Relaxed surfaces of ZnMnRu15Ge15 (R3)

Miller indices refer to the conventional cell with roughly a = 13.6 Å, c = 8.4 Å. A slab's termination, or an adsorbate's site, needn't be the most stable one. Unless it was free, the lattice is the bulk crystal's, which may come from another functional.

A (10-11) slab (30 Ge, 2 Mn, 30 Ru and 2 Zn atoms, net moment 9.9 μB), relaxed in r2SCAN with the first 21 atoms held:
64
Lattice="8.3826 0 0 -2.7671 7.9127 0 0 0 27.8024" pbc="T T F"
Ru 7.337 1.531 12.126
Ru 4.553 0.536 12.168
Ru -1.05 4.456 12.201
Ru 1.75 5.489 12.164
Ru 3.1 2.998 13.027
Ru 5.916 6.91 13.046
Ge 5.553 2.978 13.054
Ge -0.024 7.004 13.064
Ge 3.759 5.31 13.622
Zn 0.99 1.395 13.707
Ge 0.949 4.256 14.095
Ge 6.619 0.396 14.168
Ge 3.704 1.287 14.686
Ru 1.837 6.946 14.746
Ru -1.01 2.931 14.766
Ge -1.788 5.258 14.763
Ru 4.527 3.469 15.616
Ru 4.618 6.451 15.628
Ru -0.961 7.474 15.565
Mn 1.871 2.637 15.837
Ge -0.007 1.003 16.387
Ge 5.988 0.958 7.214
Ge 0.918 4.489 7.303
Ge 3.46 1.166 7.782
Ge 6.56 5.153 7.808
Ru -0.984 2.908 7.97
Ru 1.812 6.824 7.988
Ru 4.659 3.353 8.646
Mn 4.519 6.618 8.69
Ru -1.049 7.342 8.736
Ru 1.787 2.58 8.795
Ge 0.018 1.037 9.409
Ge 2.796 4.859 9.355
Ru 5.986 0.945 9.681
Ru 0.32 4.955 9.692
Ge 6.552 3.318 10.206
Ge 0.979 7.274 10.197
Ge 3.723 2.357 10.656
Ge -1.821 6.275 10.733
Ru 1.75 0.934 11.294
Ge 0.979 3.237 11.341
Ru 4.54 4.937 11.253
Ge 3.769 7.209 11.38
Ru 5.955 0.969 16.513
Ru 0.431 4.909 16.484
Ge 2.826 5.09 16.533
Ge 6.591 3.305 17.108
Ge 1.022 7.292 17.082
Ge -1.806 6.36 17.523
Ge 3.861 2.389 17.627
Ru 1.819 1.077 18.037
Ru 4.654 4.962 18.143
Ge 0.92 3.338 18.5
Ge 3.806 7.279 18.55
Ru 1.937 5.522 18.943
Ru 7.458 1.618 18.969
Ru -1.061 4.615 19.026
Ru 4.516 0.56 19.061
Ru 3.073 3.012 19.792
Ru -2.329 7.044 19.761
Ge 5.565 2.892 19.931
Ge 0.073 6.804 19.932
Ge 1.189 1.415 20.437
Zn 4.071 5.265 20.565

A (10-11) slab (30 Ge, 2 Mn, 30 Ru and 2 Zn atoms, net moment 10.7 μB), relaxed in r2SCAN with the first 20 atoms held:
64
Lattice="8.3826 0 0 -2.7671 7.9127 0 0 0 27.6742" pbc="T T F"
Ru 4.527 3.469 12.123
Ru 4.618 6.451 12.136
Ru -0.961 7.474 12.072
Mn 1.871 2.637 12.344
Ge -0.007 1.003 12.895
Ru 5.95 1.003 13.016
Ru 0.426 4.945 12.959
Ge 2.84 5.055 13.028
Ge 6.568 3.348 13.579
Ge 1.005 7.309 13.571
Ge -1.789 6.36 14.095
Ge 3.835 2.388 14.171
Ru 1.78 1.074 14.656
Ru 4.639 4.958 14.687
Ge 0.989 3.354 14.786
Ge 3.804 7.254 14.778
Ru 1.802 5.545 15.518
Ru 4.565 0.557 15.593
Ru 7.365 1.59 15.556
Ru -0.981 4.55 15.561
Ge 3.642 2.543 7.268
Ge -1.857 6.372 7.281
Ge 3.626 7.199 7.8
Ge 0.881 3.196 7.889
Ru 1.765 0.908 7.955
Ru 4.572 4.946 7.954
Ru 7.494 1.44 8.69
Ru 1.869 5.468 8.684
Ru 4.59 0.657 8.777
Ru -0.976 4.569 8.82
Ge 5.608 2.958 9.224
Ge 0.025 6.958 9.333
Ru 5.927 7.013 9.597
Ru 3.074 3.016 9.651
Ge 3.791 5.297 10.19
Zn 1.06 1.435 10.311
Ge 6.551 0.384 10.642
Ge 0.937 4.279 10.58
Ge 3.774 1.269 11.186
Ge -1.755 5.244 11.231
Ru 7.343 2.9 11.259
Ru 1.808 6.906 11.254
Ru 5.928 6.982 16.412
Ru 3.138 3.003 16.457
Ge 5.556 3.143 16.493
Ge -0.02 7.033 16.472
Ge 0.979 1.382 17.049
Zn 3.855 5.428 17.137
Ge 6.572 0.375 17.485
Ge 1.066 4.444 17.533
Ru -0.953 3.059 18.064
Ru 1.851 6.942 18.059
Ge -1.869 5.366 18.32
Ge 3.792 1.383 18.39
Ru 4.662 3.676 18.945
Ru -0.937 7.569 18.936
Ru 1.771 2.617 18.996
Mn 4.534 6.633 19.458
Ru 5.977 1.044 19.721
Ru 0.316 5.043 19.741
Ge 0.043 1.114 19.888
Ge 2.706 4.738 19.96
Ge 6.713 3.41 20.408
Ge 1.23 7.332 20.41

A (11-20) slab (30 Ge, 2 Mn, 30 Ru and 2 Zn atoms, net moment 8.6 μB), relaxed in r2SCAN with the first 22 atoms held:
64
Lattice="8.3826 0 0 2.8484 7.9697 0 0 0 27.6063" pbc="T T F"
Ru 3.193 2.945 11.266
Ge 2.786 6.989 11.254
Ru 4.569 5.458 12.036
Ru 7.294 1.479 12.12
Ru 7.406 4.444 12.125
Ru 1.757 0.474 12.157
Ru 1.786 4.993 12.918
Mn 4.638 1.251 12.95
Ge 9.335 2.676 12.958
Zn 6.606 6.756 12.95
Ge 9.319 7.547 13.536
Ge 3.756 3.722 13.56
Ge 3.852 6.65 14.046
Ge 6.602 2.704 14.085
Ge 2.76 0.904 14.639
Ge 8.358 5.04 14.617
Ru 8.718 1.009 14.7
Ru 5.916 4.977 14.689
Ru 4.547 2.461 15.465
Ru 1.75 3.499 15.472
Ru 10.219 6.464 15.514
Ru 7.422 7.437 15.47
Ge 6.733 2.667 7.253
Ge 3.977 6.641 7.257
Ge 2.777 1.089 7.808
Ge 8.405 5.059 7.798
Ru 8.696 0.984 7.905
Ru 5.951 4.98 7.958
Ru 1.744 3.375 8.673
Ru 7.339 7.339 8.659
Ru 4.666 2.387 8.761
Ru 10.286 6.37 8.771
Ge 6.511 0.645 9.218
Ge 3.765 4.634 9.26
Ru 7.41 2.971 9.61
Ru 4.61 7.001 9.618
Ge 0.961 1.591 10.16
Ge 6.556 5.619 10.218
Ge 3.737 0.578 10.615
Ge 9.375 4.649 10.585
Ge 5.584 3.016 11.166
Ru 8.722 7.007 11.21
Ge 6.607 0.68 16.395
Ru 7.308 3.027 16.383
Ge 3.796 4.689 16.396
Ru 4.604 6.993 16.401
Ge 0.962 1.689 17.023
Ge 6.586 5.631 17.028
Ge 3.846 0.739 17.374
Ge 9.381 4.608 17.466
Ru 3.095 3.034 18.037
Ru 8.843 6.941 18.084
Ge 2.912 7.059 18.241
Ge 5.639 3.037 18.314
Ru 7.455 1.413 18.784
Ru 1.969 0.481 18.876
Ru 4.636 5.419 18.906
Ru 7.51 4.482 18.977
Ru 4.549 1.06 19.634
Zn 0.984 2.755 19.708
Mn 1.928 5.242 19.812
Ge 6.576 6.701 19.803
Ge 3.957 3.439 20.369
Ge 9.389 7.804 20.399

A (02-21) slab (45 Ge, 3 Mn, 45 Ru and 3 Zn atoms, net moment 12.6 μB), relaxed in r2SCAN with the first 32 atoms held:
96
Lattice="9.7028 0 0 -0.0702 9.7026 0 0 0 27.7974" pbc="T T F"
Ru 2.956 1.86 12.107
Ru 7.853 1.882 12.083
Ru 7.794 6.687 12.061
Mn 3.093 6.562 12.231
Ge 8.865 8.921 12.238
Ge 3.879 8.988 12.203
Ge 4.027 4.036 12.28
Ge 8.863 4.124 12.261
Ge 0.673 6.585 13.035
Ge 0.721 1.674 13.131
Ge 5.626 6.507 13.146
Ge 5.628 1.697 13.168
Ru 6.588 4.256 13.233
Ru 1.766 4.337 13.271
Ru 1.665 9.097 13.265
Ru 6.587 9.113 13.253
Ru 4.139 7.897 14.449
Ru 4.137 3.075 14.53
Ru 9.02 3.111 14.54
Ru 8.973 7.892 14.524
Ge 3.182 0.793 14.669
Ge 7.975 0.89 14.657
Ge 7.976 5.607 14.724
Ge 3.167 5.629 14.757
Ge 1.585 3.253 15.527
Ge 1.539 8.094 15.526
Ge 6.402 8.095 15.516
Zn 6.492 3.187 15.582
Ru 0.528 0.646 15.732
Ru 5.469 0.652 15.665
Ru 0.567 5.515 15.736
Ru 5.425 5.535 15.702
Ge 3.902 4.191 7.444
Ge 3.798 9.039 7.415
Ge 8.802 8.979 7.439
Ru 3.138 1.757 7.512
Mn 7.902 1.936 7.484
Ge 8.886 4.446 7.45
Ru 3.128 6.625 7.497
Ru 7.887 6.679 7.576
Ge 0.789 1.756 8.124
Ge 5.533 6.613 8.1
Ge 5.473 1.756 8.221
Ge 0.725 6.659 8.185
Ru 6.438 4.191 8.391
Ru 1.578 4.265 8.407
Ru 1.517 9.125 8.42
Ru 6.515 9.261 8.432
Ru 9.008 3.062 9.665
Ru 4.118 8.031 9.739
Ge 3.118 0.788 9.832
Ru 4.112 3.159 9.773
Ge 7.952 5.643 9.813
Ge 3.076 5.725 9.774
Ru 8.948 8.027 9.764
Ge 8.018 0.794 9.914
Ge 1.568 3.285 10.67
Ge 6.415 3.281 10.664
Zn 1.606 8.055 10.732
Ge 6.376 8.139 10.667
Ru 0.539 5.555 10.814
Ru 0.582 0.712 10.851
Ru 5.413 0.716 10.887
Ru 5.328 5.549 10.881
Ru 3.024 1.808 16.884
Ru 2.994 6.707 16.922
Ru 7.826 6.663 16.941
Mn 7.984 1.641 17.139
Ge 4.074 4.056 17.129
Ge 8.777 4.121 17.083
Ge 4.022 8.948 17.137
Ge 8.934 8.835 17.19
Ge 5.547 1.719 17.898
Ge 0.871 1.703 17.97
Ru 1.8 4.221 18.044
Ge 5.614 6.527 17.975
Ge 0.785 6.552 18.003
Ru 1.76 9.071 18.045
Ru 6.658 9.1 18.027
Ru 6.532 4.167 18.08
Ru 8.893 2.951 19.285
Ru 3.96 2.944 19.414
Ru 8.823 7.812 19.433
Ru 4.089 7.874 19.362
Ge 8.084 5.406 19.809
Ge 3.232 5.536 19.799
Ge 3.402 0.485 19.946
Ge 8.304 0.523 19.926
Ru 1.026 0.925 20.236
Ru 5.839 0.89 20.191
Ru 0.786 5.644 20.242
Ru 5.671 5.703 20.292
Ge 6.382 8.116 20.336
Ge 1.457 3.318 20.381
Ge 6.206 3.3 20.441
Zn 1.49 8.077 20.465

A (01-12) slab (45 Ge, 3 Mn, 45 Ru and 3 Zn atoms, net moment 13.9 μB), relaxed in r2SCAN with the first 32 atoms held:
96
Lattice="8.3826 0 0 0 13.6721 0 0 0 25.6074" pbc="T T F"
Ru 1.699 4.322 11.195
Ru 1.755 11.108 11.213
Ge 3.753 5.701 11.438
Ge 6.487 6.828 11.41
Ge 3.771 12.576 11.399
Zn 6.525 0 11.505
Ru 0.252 1.727 11.724
Ge 2.705 1.696 11.738
Ru 4.484 3.403 11.745
Ru 0.345 8.52 11.679
Ru 4.537 10.237 11.726
Ge 2.758 8.581 11.794
Ru 7.284 4.314 12.233
Ru 7.341 11.152 12.186
Ge 0.855 13.086 12.296
Ge 0.907 6.226 12.455
Ru 4.524 0.793 13.193
Ru 4.558 7.661 13.178
Ge 6.483 2.275 13.28
Ge 0.911 3.425 13.402
Ge 6.513 9.171 13.373
Ge 0.923 10.255 13.398
Ge 5.527 11.983 13.622
Ru 3.067 5.097 13.711
Ru 7.32 6.869 13.727
Ru 3.102 11.922 13.727
Ge 5.51 5.169 13.774
Mn 7.406 0 13.97
Ru 1.679 0.83 14.198
Ru 1.721 7.75 14.192
Ge 3.746 2.805 14.362
Ge 3.723 9.599 14.413
Ge 6.487 12.555 7.441
Ge 1.031 13.64 7.433
Ru 4.516 4.179 7.47
Ge 6.471 5.697 7.474
Zn 0.764 6.63 7.526
Ru 4.507 11.02 7.515
Ge 5.502 1.821 7.668
Ge 5.461 8.667 7.728
Ru 3.058 1.761 7.918
Ru 3.008 8.601 7.91
Ge 3.533 6.257 8.02
Ru 7.319 3.457 8.075
Ru 7.281 10.333 8.098
Ge 3.628 13.098 8.231
Ru 1.771 4.336 8.274
Ru 1.713 11.227 8.315
Ru 7.257 0.675 9.109
Ru 7.232 7.523 9.138
Ge 0.809 9.059 9.053
Ge 0.834 2.247 9.18
Ge 3.652 3.456 9.533
Ge 3.591 10.246 9.547
Ge 8.264 5.115 9.696
Ru 1.725 0.016 9.847
Ru 5.829 5.096 9.817
Ru 5.785 11.993 9.771
Ge 8.248 12.004 9.777
Mn 1.82 6.838 9.922
Ru 4.486 0.854 10.166
Ru 4.433 7.639 10.202
Ge 6.529 2.712 10.382
Ge 6.56 9.609 10.375
Ru 7.337 4.256 15.174
Ru 7.286 11.131 15.195
Ge 0.976 5.727 15.298
Ge 0.957 12.513 15.38
Ge 3.733 13.643 15.368
Zn 3.774 6.809 15.494
Ru 5.92 1.703 15.639
Ge 8.329 1.817 15.672
Ru 1.792 3.404 15.698
Ru 5.805 8.511 15.651
Ge 8.279 8.557 15.651
Ru 1.716 10.225 15.724
Ru 4.549 4.288 16.289
Ge 6.429 6.171 16.333
Ru 4.523 11.096 16.314
Ge 6.484 12.738 16.879
Ru 1.687 0.805 17.145
Ru 1.761 7.598 17.186
Ge 3.612 9.107 17.193
Ge 3.631 2.337 17.376
Ge 6.587 3.489 17.492
Ru 0.265 5.187 17.544
Ge 2.699 5.324 17.534
Ge 6.494 10.075 17.513
Ru 4.527 0.178 17.56
Ru 0.336 11.948 17.628
Ge 2.739 12.204 17.731
Ru 7.378 1.138 17.804
Ru 7.444 7.758 17.839
Mn 4.752 7.006 18.011
Ge 0.748 2.858 18.2
Ge 0.701 9.621 18.174
